Relaxed surfaces of RbAlSe2 (C2/c)

Miller indices refer to the conventional cell with roughly a = 7.4 Å, b = 12.2 Å, c = 6.0 Å, beta = 112.0°. A slab's termination, or an adsorbate's site, needn't be the most stable one. Unless it was free, the lattice is the bulk crystal's, which may come from another functional.

A (110) slab (6 Al, 6 Rb and 12 Se atoms), relaxed in r2SCAN+rVV10:
24
Lattice="5.9783 0 0 1.5802 6.8891 0 0 0 32.1538" pbc="T T F"
Rb 5.875 3.01 8.232
Se 1.475 6.245 8.267
Se 2.884 1.699 9.541
Al 3.013 6.746 10.013
Al 5.993 6.823 10.067
Se 4.539 5.028 10.682
Se 5.955 0.451 11.821
Rb 1.495 3.683 12.266
Rb 4.448 6.598 13.913
Se 4.358 2.943 14.279
Se 1.367 5.222 15.554
Al 5.892 3.389 16.052
Al 2.904 3.477 16.102
Se 1.451 1.644 16.6
Se 4.438 3.923 17.875
Rb 4.348 0.268 18.241
Rb 1.323 3.183 19.888
Se 2.842 6.415 20.333
Se 4.258 1.837 21.472
Al 2.804 0.043 22.087
Al 5.783 0.12 22.141
Se 5.912 5.167 22.613
Se 1.343 0.62 23.887
Rb 2.921 3.856 23.922

A (22-1) slab (8 Al, 8 Rb and 16 Se atoms), relaxed in r2SCAN+rVV10 with the first 16 atoms held:
32
Lattice="7.068 0 0 1.4022 11.0918 0 0 0 26.8298" pbc="T T F"
Al 3.115 4.949 11.088
Se 4.48 6.822 11.663
Rb 0.301 2.041 11.756
Se 3.867 2.808 11.833
Se 1.611 9.555 11.859
Rb 5.176 10.323 11.936
Se 0.997 5.542 12.029
Al 2.363 7.415 12.604
Al 1.778 9.859 14.226
Se 1.742 0.64 14.801
Rb 6.033 6.951 14.894
Se 5.94 3.374 14.997
Se 2.53 7.718 14.971
Rb 2.437 4.141 15.074
Se 6.729 10.451 15.167
Al 6.692 1.233 15.742
Se 6.54 8.816 8.136
Al 6.037 10.983 8.346
Se 5.908 1.838 8.571
Se 2.987 4.651 8.716
Rb 2.938 8.402 8.666
Se 2.455 0.598 8.863
Rb 6.482 5.477 8.897
Al 3.765 2.508 9.437
Al 6.041 3.674 17.392
Rb 3.325 0.705 17.933
Se 7.352 5.584 17.967
Se 6.82 1.531 18.114
Rb 1.203 8.872 18.164
Se 3.899 4.344 18.258
Al 5.172 6.29 18.484
Se 4.669 8.457 18.693

A (24-1) slab (10 Al, 10 Rb and 20 Se atoms), relaxed in r2SCAN+rVV10:
40
Lattice="10.227 0 0 -4.1729 10.3721 0 0 0 26.6023" pbc="T T F"
Rb 4.961 6.129 8.073
Se 6.648 2.93 8.173
Se 3.871 9.425 8.383
Se -2.498 8.258 8.475
Al 6.179 9.871 8.565
Se 0.207 1.772 9.068
Al 8.077 1.325 9.194
Rb -1.241 5.231 9.573
Rb 0.374 9.543 10.088
Al 5.854 2.983 10.423
Se 2.081 6.143 10.472
Se 3.55 2.409 10.693
Se 5.874 5.232 11.306
Se 7.304 1.404 11.469
Al 3.582 4.606 11.56
Rb 4.483 8.523 11.84
Rb 0.325 2.321 12.584
Al 1.391 6.28 12.765
Se -2.407 9.373 12.752
Se -0.878 5.615 13.071
Se 1.369 8.545 13.531
Al -0.9 7.88 13.837
Se 2.898 4.787 13.85
Rb 4.339 1.466 14.018
Rb 6.235 5.636 14.762
Al -3.091 9.553 15.042
Se 7.587 2.384 15.133
Se 4.844 8.928 15.296
Se 1.114 1.378 15.909
Se -1.59 8.017 16.13
Al 9.037 0.805 16.179
Rb 0.117 4.616 16.514
Rb 1.732 8.929 17.03
Al 6.814 2.462 17.408
Se 4.457 2.016 17.534
Al 4.539 4.289 18.038
Se 2.989 5.901 18.127
Se 6.847 4.735 18.22
Se 8.243 0.857 18.429
Rb 5.757 8.03 18.529
